Relaxed structures: Ca2Zn2As3

In Ca2Zn2As3, one Zn atom in 8 (site 1 of 2) was replaced by In or Au. All runs used one cell of 28 atoms, in which the atoms and the lattice relaxed.

Ca2Zn2As3 (P-1), relaxed in r2SCAN:
{"group": "P-1", "cell": {"a": 4.174, "b": 8.064, "c": 9.627, "alpha": 80.95, "beta": 77.5, "gamma": 75.04}, "sites": [["As", "2i", 0.1169, 0.7294, 0.0357], ["As", "2i", 0.3446, 0.0047, 0.3069], ["As", "2i", 0.4181, 0.5373, 0.6253], ["Ca", "2i", 0.1075, 0.2384, 0.5466], ["Ca", "2i", 0.2345, 0.3665, 0.1653], ["Zn", "2i", 0.0887, 0.9776, 0.8445], ["Zn", "2i", 0.4583, 0.271, 0.8129]]}

Ca2Zn2As3 (P-1), relaxed in PBEsol:
{"group": "P-1", "cell": {"a": 4.149, "b": 7.972, "c": 9.51, "alpha": 81.27, "beta": 77.43, "gamma": 74.98}, "sites": [["As", "2i", 0.1174, 0.7281, 0.0354], ["As", "2i", 0.3431, 0.0053, 0.3097], ["As", "2i", 0.4154, 0.5417, 0.6258], ["Ca", "2i", 0.1043, 0.2409, 0.5504], ["Ca", "2i", 0.235, 0.3659, 0.1653], ["Zn", "2i", 0.089, 0.9777, 0.8436], ["Zn", "2i", 0.4573, 0.2738, 0.8125]]}

Ca2Zn2As3 (P-1), relaxed in r2SCAN+D3(BJ)-ATM:
{"group": "P-1", "cell": {"a": 4.155, "b": 8.016, "c": 9.57, "alpha": 81.05, "beta": 77.48, "gamma": 75.02}, "sites": [["As", "2i", 0.1173, 0.729, 0.0354], ["As", "2i", 0.344, 0.0049, 0.3078], ["As", "2i", 0.4176, 0.5381, 0.6255], ["Ca", "2i", 0.107, 0.2387, 0.5471], ["Ca", "2i", 0.2345, 0.3664, 0.1655], ["Zn", "2i", 0.0888, 0.9776, 0.8442], ["Zn", "2i", 0.4581, 0.2714, 0.813]]}

In substituting for Zn (site 1 of 2) in Ca2Zn2As3 (P-1), 1 in 8, relaxed in r2SCAN:
28
Lattice="-7.7965 2.0913 -0.0265 -0.0049 8.3472 0.0061 -0.9928 -2.0931 -9.5576" pbc="T T T"
As -3.036 2.1 -9.24
As -3.042 6.243 -9.236
Zn -8.485 4.163 -8.129
Ca -5.713 2.101 -7.986
Ca -5.723 6.24 -7.984
In -8.423 8.35 -8.05
Zn -3.004 0.033 -7.81
Zn -2.93 4.134 -7.739
As -8.455 2.177 -6.577
As -8.442 6.163 -6.57
As -4.835 -0.012 -6.151
As -4.795 4.17 -5.971
Ca -2.527 2.031 -5.183
Ca -2.502 6.331 -5.152
Ca -6.316 6.316 -4.354
Ca -6.304 2.025 -4.343
As -4.004 4.182 -3.586
As -4.006 8.358 -3.419
As -0.348 2.105 -2.971
As -0.349 6.244 -2.945
Zn -5.91 4.199 -1.83
Zn -5.865 8.315 -1.771
Zn -0.367 -0.002 -1.616
Ca -2.983 2.083 -1.606
Ca -3.041 6.267 -1.588
Zn -0.316 4.178 -1.51
As -5.664 2.098 -0.435
As -5.734 6.244 -0.341

In substituting for Zn (site 1 of 2) in Ca2Zn2As3 (P-1), 1 in 8, relaxed in PBEsol:
28
Lattice="-7.6985 2.0968 0.0278 -0.0041 8.372 0.0004 -0.913 -2.093 -9.334" pbc="T T T"
As -2.961 2.092 -9
As -2.969 6.278 -9.008
Zn -8.314 4.188 -7.892
Ca -5.592 2.129 -7.755
Ca -5.6 6.254 -7.753
In -8.237 8.381 -7.79
Zn -2.895 0.029 -7.585
Zn -2.874 4.159 -7.575
As -8.28 6.169 -6.35
As -8.284 2.214 -6.347
As -4.753 -0.002 -5.872
As -4.728 4.194 -5.83
Ca -2.461 2.088 -5.112
Ca -2.425 6.294 -5.082
Ca -6.213 6.288 -4.161
Ca -6.2 2.085 -4.149
As -3.895 4.19 -3.449
As -3.908 8.373 -3.435
As -0.333 2.103 -2.916
As -0.341 6.263 -2.901
Zn -5.782 4.216 -1.729
Zn -5.775 8.347 -1.722
Zn -0.358 -0.002 -1.567
Ca -2.934 2.097 -1.569
Zn -0.319 4.184 -1.479
Ca -2.99 6.271 -1.546
As -5.56 2.1 -0.397
As -5.638 6.281 -0.311

In substituting for Zn (site 1 of 2) in Ca2Zn2As3 (P-1), 1 in 8, relaxed in r2SCAN+D3(BJ)-ATM:
28
Lattice="-7.7518 2.0815 -0.0229 -0.0051 8.3073 0.0052 -0.9825 -2.0821 -9.4988" pbc="T T T"
As -3.02 2.09 -9.184
As -3.023 6.214 -9.18
Zn -8.434 4.146 -8.074
In -8.366 8.311 -7.992
Ca -5.678 2.092 -7.932
Ca -5.687 6.212 -7.931
Zn -2.986 0.032 -7.757
Zn -2.914 4.116 -7.688
As -8.402 2.17 -6.522
As -8.39 6.133 -6.515
As -4.814 -0.01 -6.108
As -4.775 4.152 -5.932
Ca -2.511 2.023 -5.155
Ca -2.483 6.299 -5.125
Ca -6.268 2.017 -4.309
Ca -6.279 6.286 -4.321
As -3.969 4.162 -3.563
As -3.973 8.317 -3.403
As -0.346 2.095 -2.964
As -0.348 6.214 -2.937
Zn -5.87 4.182 -1.821
Zn -5.827 8.275 -1.762
Zn -0.362 -0.002 -1.605
Ca -2.965 2.073 -1.598
Ca -3.023 6.237 -1.581
Zn -0.314 4.157 -1.503
As -5.629 2.09 -0.434
As -5.697 6.215 -0.335

Au substituting for Zn (site 1 of 2) in Ca2Zn2As3 (P-1), 1 in 8, relaxed in r2SCAN:
28
Lattice="-7.8169 2.0898 -0.0301 -0.0131 8.3105 0.0014 -0.9945 -2.0776 -9.4097" pbc="T T T"
As -3.07 2.079 -9.061
As -3.21 6.237 -9.134
Zn -8.49 4.165 -7.972
Ca -5.822 2.045 -7.882
Ca -5.858 6.284 -7.891
Au -8.428 8.339 -7.901
Zn -2.828 -0.047 -7.683
Zn -2.847 4.209 -7.691
As -8.433 2.188 -6.463
As -8.459 6.159 -6.482
As -4.756 -0.005 -5.9
As -4.777 4.179 -5.926
Ca -2.452 2.083 -5.157
Ca -2.35 6.24 -5.17
Ca -6.423 6.235 -4.285
Ca -6.395 2.087 -4.25
As -4.047 4.174 -3.571
As -4.026 8.295 -3.551
As -0.379 2.069 -2.887
As -0.37 6.236 -2.877
Zn -5.934 4.171 -1.803
Zn -5.917 8.309 -1.801
Ca -3.03 2.091 -1.573
Ca -3.045 6.221 -1.56
Zn -0.356 4.146 -1.465
Zn -0.352 0.003 -1.392
As -5.72 2.091 -0.445
As -5.767 6.234 -0.364

Au substituting for Zn (site 1 of 2) in Ca2Zn2As3 (P-1), 1 in 8, relaxed in PBEsol:
28
Lattice="-7.7185 2.0751 -0.0105 -0.0132 8.2512 -0.0001 -0.9582 -2.0611 -9.2997" pbc="T T T"
As -3.172 6.195 -9.04
As -3.01 2.064 -8.946
Ca -5.733 2.028 -7.772
Zn -8.356 4.136 -7.836
Ca -5.775 6.248 -7.778
Au -8.4 8.28 -7.843
Zn -2.788 -0.045 -7.578
Zn -2.81 4.181 -7.59
As -8.321 6.135 -6.361
As -8.291 2.156 -6.342
As -4.732 4.152 -5.861
As -4.702 -0.005 -5.827
Ca -2.426 2.069 -5.134
Ca -2.328 6.196 -5.124
Ca -6.27 2.068 -4.151
Ca -6.3 6.195 -4.186
As -3.953 4.145 -3.517
As -3.923 8.237 -3.49
As -0.372 2.054 -2.888
As -0.359 6.19 -2.865
Zn -5.834 4.142 -1.771
Zn -5.81 8.251 -1.764
Ca -2.988 2.089 -1.554
Ca -2.997 6.164 -1.538
Zn -0.351 0.005 -1.4
Zn -0.337 4.114 -1.45
As -5.642 2.079 -0.406
As -5.678 6.19 -0.333

Au substituting for Zn (site 1 of 2) in Ca2Zn2As3 (P-1), 1 in 8, relaxed in r2SCAN+D3(BJ)-ATM:
28
Lattice="-7.7688 2.0812 -0.0229 -0.0143 8.2713 0.0011 -0.9795 -2.0674 -9.3537" pbc="T T T"
As -3.192 6.209 -9.085
As -3.044 2.07 -9.006
Zn -8.43 4.147 -7.912
Au -8.398 8.3 -7.865
Ca -5.779 2.035 -7.826
Ca -5.817 6.258 -7.835
Zn -2.809 -0.045 -7.634
Zn -2.828 4.191 -7.643
As -8.371 2.176 -6.408
As -8.398 6.134 -6.426
As -4.727 -0.004 -5.863
As -4.75 4.161 -5.891
Ca -2.437 2.073 -5.131
Ca -2.336 6.21 -5.138
Ca -6.344 2.077 -4.213
Ca -6.372 6.208 -4.248
As -4.011 4.155 -3.545
As -3.988 8.256 -3.524
As -0.375 2.06 -2.881
As -0.366 6.207 -2.867
Zn -5.891 4.153 -1.786
Zn -5.873 8.27 -1.783
Ca -3.01 2.086 -1.566
Ca -3.025 6.188 -1.551
Zn -0.35 4.126 -1.456
Zn -0.351 0.003 -1.391
As -5.679 2.083 -0.432
As -5.727 6.205 -0.35
